Relaxed point defects in Sr2NI (R-3m)

Each is one defect in a periodic cell, named by the atoms that it adds and removes. Nearby atoms may have rearranged, and its site needn't be the most stable one. Unless it was free, the lattice is the bulk crystal's, which may come from another functional.

Te in place of one I atom (I11N12Sr24Te, charge +1, atomic moments summing to 0.8 μB), loosely relaxed in r2SCAN+rVV10:
48
Lattice="-7.9885 2.3061 -7.6963 -1.9971 -8.0713 -7.6963 -9.9857 1.153 7.6963" pbc="T T T"
I -9.904 -3.402 -11.589
Sr -6.006 -5.713 -9.012
Sr -9.928 -5.648 -8.984
Sr -11.902 -2.281 -8.999
Sr -7.988 -2.214 -9.021
N -15.841 -4.503 -7.675
N -11.928 -4.546 -7.698
N -7.949 -4.538 -7.706
N -10.002 -1.113 -7.713
N -19.428 -4.229 -7.373
Sr -7.95 0.107 -6.48
Sr -3.963 -6.826 -6.447
Sr -13.849 -3.372 -6.351
Sr -6.018 -3.368 -6.421
Sr -11.904 0.08 -6.367
Sr -7.971 -6.777 -6.302
Sr -9.932 -3.415 -6.3
Sr -17.588 -3.463 -6.147
I -14.053 -5.722 -3.902
I -5.851 -5.71 -3.897
I -4.075 -2.277 -3.916
I -9.897 1.279 -3.902
Te -9.945 -5.661 -3.77
I -15.858 -2.168 -3.782
I -11.926 -2.194 -3.786
I -7.954 -2.173 -3.843
I -5.974 1.202 -3.836
I -13.855 1.252 -3.791
Sr -12.125 -4.678 -1.493
Sr -7.754 -4.676 -1.471
Sr -2.226 -1.223 -1.486
Sr -9.936 -0.834 -1.371
Sr -15.912 2.425 -1.39
Sr -13.944 -1.072 -1.325
Sr -5.99 -1.058 -1.303
Sr -11.887 2.377 -1.272
N -0.408 -0.15 -0.435
N -13.917 -3.397 -0.022
N -5.996 -3.374 0.022
N -11.933 0.014 0.007
N -7.984 0.04 0.02
N -15.955 0.097 -0.018
N -4.01 0.063 0
Sr -13.963 1.222 1.278
Sr -12.124 -2.172 1.372
Sr -7.716 -2.08 1.433
Sr -9.882 1.271 1.44
I -9.976 -1.132 3.803

Te in place of one I atom (I11N12Sr24Te, charge +3), loosely relaxed in r2SCAN+rVV10:
48
Lattice="-7.9885 2.3061 -7.6963 -1.9971 -8.0713 -7.6963 -9.9857 1.153 7.6963" pbc="T T T"
I -9.886 -3.42 -11.647
Sr -6.038 -5.699 -9.033
Sr -9.928 -5.639 -8.999
Sr -11.897 -2.298 -9.017
Sr -7.99 -2.231 -9.047
N -15.911 -4.547 -7.671
N -11.944 -4.544 -7.707
N -7.954 -4.546 -7.701
N -9.972 -1.071 -7.733
N -19.42 -4.173 -7.41
Sr -4.109 -6.718 -6.36
Sr -6.045 -3.358 -6.415
Sr -7.959 0.006 -6.434
Sr -11.878 0.08 -6.372
Sr -8.01 -6.76 -6.289
Sr -13.827 -3.366 -6.343
Sr -9.945 -3.44 -6.298
Sr -17.501 -3.547 -6.037
I -14.087 -5.733 -3.918
I -5.881 -5.697 -3.874
I -4.097 -2.29 -3.904
I -9.891 1.315 -3.93
I -11.911 -2.164 -3.81
I -7.965 -2.209 -3.819
I -15.833 -2.147 -3.765
I -5.992 1.145 -3.825
I -13.793 1.258 -3.81
Te -9.976 -5.666 -3.738
Sr -12.225 -4.567 -1.602
Sr -7.766 -4.704 -1.474
Sr -2.232 -1.244 -1.51
Sr -15.77 2.334 -1.47
Sr -9.921 -0.775 -1.417
Sr -13.922 -1.075 -1.331
Sr -6.011 -1.089 -1.304
Sr -11.862 2.371 -1.277
N -0.359 -0.043 -0.382
N -13.919 -3.387 -0.029
N -6.028 -3.389 0.03
N -11.912 -0.002 0.006
N -7.968 0.025 0.025
N -15.967 0.119 -0.025
N -3.902 0.066 -0.013
Sr -13.963 1.178 1.291
Sr -12.158 -2.157 1.406
Sr -7.685 -2.056 1.48
Sr -9.888 1.253 1.454
I -9.974 -1.126 3.825

Te in place of one I atom (I11N12Sr24Te, atomic moments summing to 0.2 μB), loosely relaxed in r2SCAN+rVV10:
48
Lattice="-7.9885 2.3061 -7.6963 -1.9971 -8.0713 -7.6963 -9.9857 1.153 7.6963" pbc="T T T"
I -9.901 -3.388 -11.554
Sr -5.975 -5.731 -8.987
Sr -9.915 -5.648 -8.981
Sr -11.907 -2.281 -8.992
Sr -7.981 -2.195 -9.001
N -11.915 -4.557 -7.7
N -15.786 -4.492 -7.66
N -7.943 -4.537 -7.704
N -10.015 -1.137 -7.71
N -19.409 -4.205 -7.367
Sr -3.84 -6.881 -6.461
Sr -7.956 0.179 -6.487
Sr -6.009 -3.372 -6.418
Sr -11.901 0.096 -6.379
Sr -7.943 -6.785 -6.308
Sr -13.853 -3.373 -6.349
Sr -9.927 -3.404 -6.307
Sr -17.631 -3.449 -6.162
I -14.053 -5.724 -3.912
I -5.834 -5.715 -3.899
I -4.076 -2.271 -3.923
I -9.903 1.269 -3.882
Te -9.929 -5.662 -3.811
I -15.86 -2.179 -3.778
I -11.93 -2.202 -3.784
I -7.955 -2.169 -3.841
I -5.971 1.22 -3.83
I -13.871 1.26 -3.775
Sr -12.097 -4.754 -1.484
Sr -7.765 -4.696 -1.46
Sr -2.191 -1.216 -1.489
Sr -9.946 -0.847 -1.362
Sr -16.031 2.489 -1.372
Sr -13.957 -1.071 -1.328
Sr -5.988 -1.059 -1.312
Sr -11.901 2.383 -1.269
N -0.443 -0.175 -0.433
N -13.917 -3.388 -0.019
N -6.001 -3.374 0.02
N -11.939 0.012 0
N -7.999 0.038 0.012
N -15.954 0.085 -0.008
N -4.074 0.053 -0.009
Sr -13.981 1.247 1.258
Sr -12.131 -2.178 1.36
Sr -7.707 -2.075 1.428
Sr -9.885 1.269 1.431
I -9.978 -1.136 3.777

Te in place of one I atom (I11N12Sr24Te, charge +2, atomic moments summing to 0.9 μB), loosely relaxed in r2SCAN+rVV10:
48
Lattice="-7.9885 2.3061 -7.6963 -1.9971 -8.0713 -7.6963 -9.9857 1.153 7.6963" pbc="T T T"
I -9.901 -3.406 -11.607
Sr -6.03 -5.708 -9.026
Sr -9.929 -5.647 -9
Sr -11.894 -2.286 -9.01
Sr -7.979 -2.228 -9.044
N -15.874 -4.516 -7.659
N -11.929 -4.535 -7.704
N -7.951 -4.53 -7.704
N -9.962 -1.07 -7.716
N -19.455 -4.213 -7.375
Sr -4.034 -6.804 -6.404
Sr -6.02 -3.379 -6.419
Sr -7.974 -0.018 -6.405
Sr -11.912 0.082 -6.37
Sr -7.991 -6.776 -6.306
Sr -13.837 -3.374 -6.347
Sr -9.943 -3.44 -6.297
Sr -17.538 -3.456 -6.122
I -14.06 -5.738 -3.889
I -5.856 -5.715 -3.886
I -4.085 -2.279 -3.913
I -5.985 1.19 -3.856
I -9.9 1.281 -3.904
Te -9.956 -5.657 -3.757
I -15.839 -2.167 -3.781
I -11.911 -2.167 -3.806
I -7.959 -2.195 -3.838
I -13.835 1.261 -3.799
Sr -12.146 -4.565 -1.57
Sr -7.767 -4.669 -1.459
Sr -2.25 -1.253 -1.493
Sr -9.932 -0.834 -1.374
Sr -15.853 2.406 -1.419
Sr -13.937 -1.059 -1.322
Sr -6.004 -1.062 -1.306
Sr -11.879 2.373 -1.272
N -0.388 -0.12 -0.401
N -13.888 -3.417 -0.039
N -5.989 -3.381 0.017
N -11.93 0.013 0.009
N -7.979 0.04 0.015
N -15.97 0.119 -0.009
N -3.97 0.07 -0.015
Sr -13.952 1.208 1.291
Sr -12.116 -2.16 1.385
Sr -7.728 -2.084 1.426
Sr -9.885 1.264 1.439
I -9.974 -1.127 3.821
